Relaxed structures: Amm2 BaTiO3(100) on Pm-3m SrTiO3(100)

1 cell of BaTiO3(100) on 1 of SrTiO3(100), with [01-1] along [010]; the film is strained by −2.6% and −2.9% in the plane and +2.8% along its normal. The learned potential PET-MAD placed the film on the substrate, for up to three pairs of terminations. DFT then relaxed up to 6 Å on each side of the interface, with the rest of the substrate held and the rest of the film rigid, and the same atoms of each slab alone.

The interface (5 Ba, 30 O, 5 Sr and 10 Ti atoms), relaxed in r2SCAN+rVV10:
50
Lattice="3.902 0 0 0 3.902 0 0 0 51.2" pbc="T T F"
O 1.989 0.034 6.709
O 0.046 1.979 6.715
Ti 1.89 1.905 6.803
Sr 3.867 3.886 8.543
O 1.97 1.957 8.644
O 1.979 0.001 10.595
Ti 1.908 1.948 10.611
O 0.022 1.952 10.594
Sr 0 0 12.533
O 1.951 1.951 12.533
O 1.951 0 14.484
O 0 1.951 14.484
Ti 1.951 1.951 14.484
Sr 0 0 16.435
O 1.951 1.951 16.435
O 1.951 0 18.386
O 0 1.951 18.386
Ti 1.951 1.951 18.386
Sr 3.901 0.001 20.327
O 1.953 1.951 20.345
O 1.956 0 22.299
O 0.006 1.951 22.3
Ti 1.941 1.952 22.269
Sr 0.001 0.001 24.221
O 1.954 1.952 24.256
Ti 1.954 1.952 26.145
O 1.953 0.001 26.181
O 0.002 1.952 26.181
Ba 0.003 0.001 28.208
O 1.954 1.952 28.277
Ti 1.954 1.954 30.192
O 1.953 0 30.274
O 0.002 1.951 30.274
Ba 0.005 0.007 32.27
O 1.952 1.947 32.393
Ti 1.957 1.987 34.216
O 3.89 1.898 34.4
O 1.927 3.861 34.397
Ba 0.005 0.007 36.351
O 1.952 1.947 36.474
Ti 1.957 1.987 38.297
O 3.89 1.898 38.481
O 1.927 3.861 38.478
O 1.944 1.93 40.51
Ba 3.896 3.886 40.456
Ti 1.94 1.928 42.5
O 3.896 1.931 42.534
O 1.944 3.882 42.533
O 1.943 1.931 44.489
Ba 3.896 3.88 44.455

The strained slab of Amm2 BaTiO3(100) alone (5 Ba, 15 O and 5 Ti atoms), relaxed in r2SCAN+rVV10:
25
Lattice="3.902 0 0 0 3.902 0 0 0 32" pbc="T T F"
O 0.066 1.908 6.872
O 2.004 3.846 6.872
Ti 1.91 2.003 6.982
Ba 0.002 0.009 8.819
O 1.964 1.948 8.897
O 0.015 1.946 10.932
Ti 1.949 1.963 10.895
O 1.967 3.898 10.932
Ba 0.009 0.009 12.912
O 1.956 1.949 13.034
Ti 1.961 1.989 14.857
O 3.895 1.9 15.042
O 1.932 3.863 15.038
Ba 0.009 0.009 16.993
O 1.956 1.949 17.115
Ti 1.961 1.989 18.938
O 3.895 1.9 19.123
O 1.932 3.863 19.119
Ba 3.9 3.888 21.097
O 1.948 1.933 21.151
Ti 1.945 1.93 23.142
O 3.9 1.933 23.175
O 1.948 3.885 23.174
O 1.948 1.933 25.131
Ba 3.9 3.882 25.096

The interface (5 Ba, 30 O, 5 Sr and 10 Ti atoms), relaxed in r2SCAN+rVV10:
50
Lattice="3.902 0 0 0 3.902 0 0 0 51.2" pbc="T T F"
O 1.948 1.948 6.613
Sr 0.004 0.002 6.822
Ti 1.952 1.952 8.514
O 3.901 1.949 8.559
O 1.95 3.9 8.558
O 1.95 1.949 10.525
Sr 0.002 0.001 10.567
O 1.951 0 12.46
O 0 1.951 12.46
Ti 1.951 1.951 12.46
Sr 0 0 14.411
O 1.951 1.951 14.411
O 1.951 0 16.362
O 0 1.951 16.362
Ti 1.951 1.951 16.362
Sr 0 0 18.313
O 1.951 1.951 18.313
Ti 1.942 1.954 20.241
O 0.006 1.95 20.269
O 1.956 3.901 20.269
Sr 3.901 0.001 22.195
O 1.955 1.951 22.224
Ti 1.949 1.953 24.117
O 1.954 0 24.15
O 0.004 1.951 24.15
Ba 0.002 0.002 26.179
O 1.954 1.952 26.244
Ti 1.953 1.955 28.159
O 0.003 1.951 28.25
O 1.953 3.901 28.25
Ba 0.004 0.008 30.269
O 1.953 1.947 30.322
Ti 1.963 1.989 32.208
O 3.896 1.9 32.393
O 1.933 3.863 32.389
Ba 0.011 0.01 34.344
O 1.958 1.949 34.466
Ti 1.963 1.989 36.289
O 3.896 1.9 36.474
O 1.933 3.863 36.47
Ba 0.011 0.01 38.425
O 1.958 1.949 38.547
Ti 1.951 1.979 40.437
O 0.013 1.93 40.527
O 1.962 3.881 40.525
Ba 0.016 0.005 42.598
O 1.956 1.941 42.577
Ti 2 1.988 44.445
O 3.857 1.899 44.599
O 1.914 3.841 44.597

The strained slab of Amm2 BaTiO3(100) alone (5 Ba, 15 O and 5 Ti atoms), relaxed in r2SCAN+rVV10:
25
Lattice="3.902 0 0 0 3.902 0 0 0 32" pbc="T T F"
Ba 0.007 0.003 6.804
O 1.958 1.952 6.82
Ti 1.959 1.955 8.695
O 1.958 0.002 8.778
O 0.007 1.953 8.777
Ba 0.009 0.01 10.839
O 1.957 1.948 10.889
Ti 1.967 1.991 12.773
O 3.9 1.902 12.957
O 1.938 3.865 12.954
Ba 0.015 0.011 14.908
O 1.962 1.951 15.03
Ti 1.967 1.991 16.854
O 3.9 1.902 17.038
O 1.938 3.865 17.035
Ba 0.015 0.011 18.989
O 1.962 1.951 19.111
Ti 1.956 1.981 21.001
O 0.018 1.932 21.091
O 1.966 3.883 21.089
O 1.961 1.942 23.141
Ba 0.02 0.006 23.163
Ti 2.005 1.99 25.01
O 3.861 1.901 25.163
O 1.919 3.843 25.161

The interface (5 Ba, 30 O, 5 Sr and 10 Ti atoms), relaxed in r2SCAN+rVV10:
50
Lattice="3.902 0 0 0 3.902 0 0 0 51.2" pbc="T T F"
O 1.948 1.948 6.62
Sr 0.004 0.002 6.828
Ti 1.952 1.952 8.52
O 3.901 1.949 8.566
O 1.95 3.9 8.565
O 1.95 1.949 10.531
Sr 0.002 0.001 10.573
O 1.951 0 12.466
O 0 1.951 12.466
Ti 1.951 1.951 12.466
Sr 0 0 14.417
O 1.951 1.951 14.417
O 1.951 0 16.368
O 0 1.951 16.368
Ti 1.951 1.951 16.368
Sr 0 0 18.319
O 1.951 1.951 18.319
Ti 1.98 1.953 20.26
O 3.893 1.95 20.252
O 1.946 3.901 20.282
Sr 0.059 0.001 22.216
O 1.916 1.951 22.216
O 3.848 1.952 23.974
Ti 2.092 1.952 24.134
O 1.859 0.001 24.322
O 1.82 1.952 26.162
Ti 1.611 0.001 26.298
O 3.753 0.001 26.465
Ba 3.668 1.952 28.307
O 1.748 0 28.375
Ti 1.724 0.003 30.302
O 1.74 1.95 30.367
O 3.694 3.901 30.391
Ba 3.689 1.958 32.371
O 1.734 3.897 32.493
Ti 1.739 0.035 34.316
O 1.71 1.909 34.497
O 3.672 3.848 34.501
Ba 3.689 1.958 36.452
O 1.734 3.897 36.574
Ti 1.739 0.035 38.397
O 1.71 1.909 38.578
O 3.672 3.848 38.582
Ba 3.678 1.934 40.556
O 1.726 3.881 40.61
O 1.726 1.931 42.633
Ti 1.722 3.878 42.601
O 3.678 3.881 42.634
Ba 3.678 1.929 44.555
O 1.726 3.882 44.59
